Relaxed structures: Fd-3m LuRh2(100) on Fm-3m SrO(100)

1 cell of LuRh2(100) on 2 of SrO(100), with [01-1] along [001]; the film is strained by −1.5% and −1.5% in the plane and +1.8% along its normal. The learned potential PET-MAD placed the film on the substrate, for up to three pairs of terminations. DFT then relaxed up to 6 Å on each side of the interface, with the rest of the substrate held and the rest of the film rigid, and the same atoms of each slab alone.

The interface (7 Lu, 14 O, 14 Rh and 14 Sr atoms), relaxed in r2SCAN+rVV10:
49
Lattice="3.6408 3.6408 0 -3.6408 3.6408 0 0 0 43.2" pbc="T T F"
Sr 0 0 6.71
Sr 0 3.641 6.71
O -1.822 5.457 6.781
O 1.819 5.457 6.781
O -0.001 0.001 9.261
Sr -1.82 1.822 9.26
Sr 1.821 1.822 9.26
O -0.001 3.642 9.261
Sr 0 0 11.841
O -1.82 1.82 11.841
O 1.82 1.82 11.841
Sr 0 3.641 11.841
O 0 0 14.416
Sr -1.82 1.82 14.416
Sr 1.82 1.82 14.416
O 0 3.641 14.416
Sr 0 0 16.99
O -1.82 1.82 16.99
O 1.82 1.82 16.99
Sr 0 3.641 16.99
Sr -1.802 5.445 19.52
O -0.023 0.025 19.581
Sr -1.838 1.839 19.572
O 0.029 3.613 19.563
O -1.7 5.341 21.891
Sr -0.065 0.07 22.146
Sr 0.088 3.556 22.197
O -1.879 1.883 22.4
Rh -1.532 5.186 24.007
Lu -2.228 2.231 24.552
Rh 0.272 1.587 25.727
Rh 2.057 3.374 25.733
Lu -0.618 4.262 26.581
Rh -3.388 3.397 27.525
Rh -1.582 1.59 27.566
Lu 1.166 2.488 28.48
Rh -1.589 3.425 29.42
Rh 0.222 5.234 29.411
Lu -0.671 0.689 30.352
Rh 0.239 3.419 31.292
Rh -1.581 5.239 31.292
Lu 1.122 6.12 32.248
Rh 0.232 1.593 33.192
Rh 2.062 3.416 33.197
Lu -0.728 4.273 34.029
Rh 2.011 5.237 35.039
Rh 0.247 7.014 35.038
Lu 1.098 2.46 35.922
Rh -0.222 4.783 36.504

The strained slab of Fd-3m LuRh2(100) alone (7 Lu and 14 Rh atoms), relaxed in r2SCAN+rVV10:
21
Lattice="3.6408 3.6408 0 -3.6408 3.6408 0 0 0 25.6" pbc="T T F"
Rh -1.173 4.827 6.674
Lu -2.426 2.437 7.243
Rh 0.286 1.594 8.146
Rh 2.059 3.367 8.15
Lu -0.604 4.255 9.103
Rh -1.58 1.593 9.975
Rh -3.392 3.408 9.978
Lu 1.188 2.472 10.905
Rh -1.572 3.407 11.873
Rh 0.244 5.225 11.864
Lu -0.653 0.679 12.796
Rh 0.257 3.41 13.736
Rh -1.564 5.23 13.736
Lu 1.14 6.111 14.691
Rh 0.25 1.583 15.635
Rh 2.079 3.407 15.64
Lu -0.71 4.264 16.472
Rh 2.028 5.228 17.482
Rh 0.265 7.005 17.481
Lu 1.115 2.451 18.365
Rh -0.205 4.774 18.948

The interface (7 Lu, 14 O, 14 Rh and 14 Sr atoms), relaxed in r2SCAN+rVV10:
49
Lattice="3.6408 3.6408 0 -3.6408 3.6408 0 0 0 43.2" pbc="T T F"
Sr 0 0 6.722
Sr 0 3.641 6.722
O -1.822 5.457 6.792
O 1.819 5.457 6.792
O -0.001 0.001 9.273
Sr -1.82 1.822 9.272
Sr 1.821 1.822 9.272
O -0.001 3.642 9.273
Sr 0 0 11.853
O -1.82 1.82 11.853
O 1.82 1.82 11.853
Sr 0 3.641 11.853
O 0 0 14.428
Sr -1.82 1.82 14.428
Sr 1.82 1.82 14.428
O 0 3.641 14.428
Sr 0 0 17.002
O -1.82 1.82 17.002
O 1.82 1.82 17.002
Sr 0 3.641 17.002
Sr 1.82 1.821 19.55
O -0.001 0.001 19.58
Sr -1.821 1.821 19.56
O 0 3.641 19.596
O 1.82 1.821 21.891
Sr -0.001 0.001 22.21
Sr -0.001 3.641 22.192
O -1.822 1.822 22.477
Lu -1.822 1.822 24.603
Rh 0.943 0.96 25.405
Rh 2.679 2.693 25.408
Lu -0.007 3.648 26.496
Rh -2.741 2.742 27.245
Rh 2.731 4.55 27.251
Lu 1.814 1.828 28.253
Rh -0.917 2.739 29.149
Rh 0.902 4.56 29.151
Lu -0.007 0.009 30.088
Rh 0.903 2.74 31.029
Rh -0.918 4.56 31.029
Lu -1.824 1.829 31.982
Rh 0.914 0.935 32.919
Rh 2.72 2.729 32.906
Lu -0.007 3.65 33.871
Rh -2.74 2.745 34.745
Rh 2.728 4.551 34.743
Lu 1.822 1.839 35.803
Rh -0.892 2.763 36.502
Rh 0.886 4.545 36.519

The strained slab of Fd-3m LuRh2(100) alone (7 Lu and 14 Rh atoms), relaxed in r2SCAN+rVV10:
21
Lattice="3.6408 3.6408 0 -3.6408 3.6408 0 0 0 25.6" pbc="T T F"
Lu 1.8 5.462 6.866
Rh 0.929 0.954 7.629
Rh 2.67 2.694 7.63
Lu -0.023 3.644 8.715
Rh 2.71 4.554 9.451
Rh 0.887 6.377 9.452
Lu 1.8 1.825 10.454
Rh -0.928 2.738 11.36
Rh 0.887 4.554 11.361
Lu 3.621 3.646 12.302
Rh 0.89 2.736 13.242
Rh -0.93 4.556 13.242
Lu 1.803 5.466 14.196
Rh 0.901 0.931 15.133
Rh 2.707 2.725 15.12
Lu -0.02 3.646 16.085
Rh 2.715 4.547 16.956
Rh 0.887 6.381 16.959
Lu 1.809 1.835 18.016
Rh -0.905 2.759 18.715
Rh 0.873 4.541 18.732

The interface (7 Lu, 14 O, 14 Rh and 14 Sr atoms), relaxed in r2SCAN+rVV10:
49
Lattice="3.6408 3.6408 0 -3.6408 3.6408 0 0 0 43.2" pbc="T T F"
Sr 0 0 6.823
Sr 0 3.641 6.823
O -1.822 5.457 6.893
O 1.819 5.457 6.893
O -0.001 0.001 9.374
Sr -1.82 1.822 9.373
Sr 1.821 1.822 9.373
O -0.001 3.642 9.374
Sr 0 0 11.954
O -1.82 1.82 11.954
O 1.82 1.82 11.954
Sr 0 3.641 11.954
O 0 0 14.529
Sr -1.82 1.82 14.529
Sr 1.82 1.82 14.529
O 0 3.641 14.529
Sr 0 0 17.103
O -1.82 1.82 17.103
O 1.82 1.82 17.103
Sr 0 3.641 17.103
O 0.01 3.651 19.615
Sr -1.812 1.829 19.65
Sr 1.807 1.807 19.675
O 3.62 3.62 19.721
O -1.741 1.9 22.067
Sr 0.048 3.689 22.136
Sr 3.596 3.597 22.393
O 1.785 1.786 22.547
Rh -1.475 2.167 24.206
Lu 1.588 1.589 24.816
Rh 0.344 3.986 24.9
Rh 2.54 4.342 26.29
Rh 0.7 6.185 26.288
Lu -0.297 3.344 27.247
Rh 0.681 0.682 28.166
Rh 2.497 2.496 28.151
Lu 1.558 5.199 29.07
Rh 0.671 2.492 30.028
Rh -1.149 4.313 30.028
Lu 3.402 3.403 30.968
Rh -1.153 2.487 31.918
Rh 0.673 4.316 31.916
Lu 1.58 1.585 32.817
Rh 2.49 4.308 33.829
Rh 0.66 6.145 33.818
Lu -0.248 3.399 34.568
Rh 0.715 0.715 35.65
Rh -1.194 6.081 35.652
Lu 1.577 5.213 36.405

The strained slab of Fd-3m LuRh2(100) alone (7 Lu and 14 Rh atoms), relaxed in r2SCAN+rVV10:
21
Lattice="3.6408 3.6408 0 -3.6408 3.6408 0 0 0 25.6" pbc="T T F"
Rh -1.15 2.491 6.88
Rh 0.646 4.287 6.88
Lu 1.567 1.567 7.54
Rh 2.483 4.293 8.672
Rh 0.652 6.124 8.672
Lu -0.253 3.388 9.447
Rh 0.681 0.682 10.471
Rh 2.453 2.453 10.47
Lu 1.567 5.208 11.362
Rh 0.658 2.479 12.367
Rh -1.163 4.299 12.367
Lu 3.388 3.389 13.307
Rh -1.167 2.474 14.257
Rh 0.659 4.303 14.256
Lu 1.566 1.571 15.156
Rh 2.477 4.294 16.169
Rh 0.646 6.132 16.157
Lu -0.261 3.386 16.907
Rh 0.701 0.702 17.989
Rh -1.208 6.068 17.991
Lu 1.563 5.199 18.744
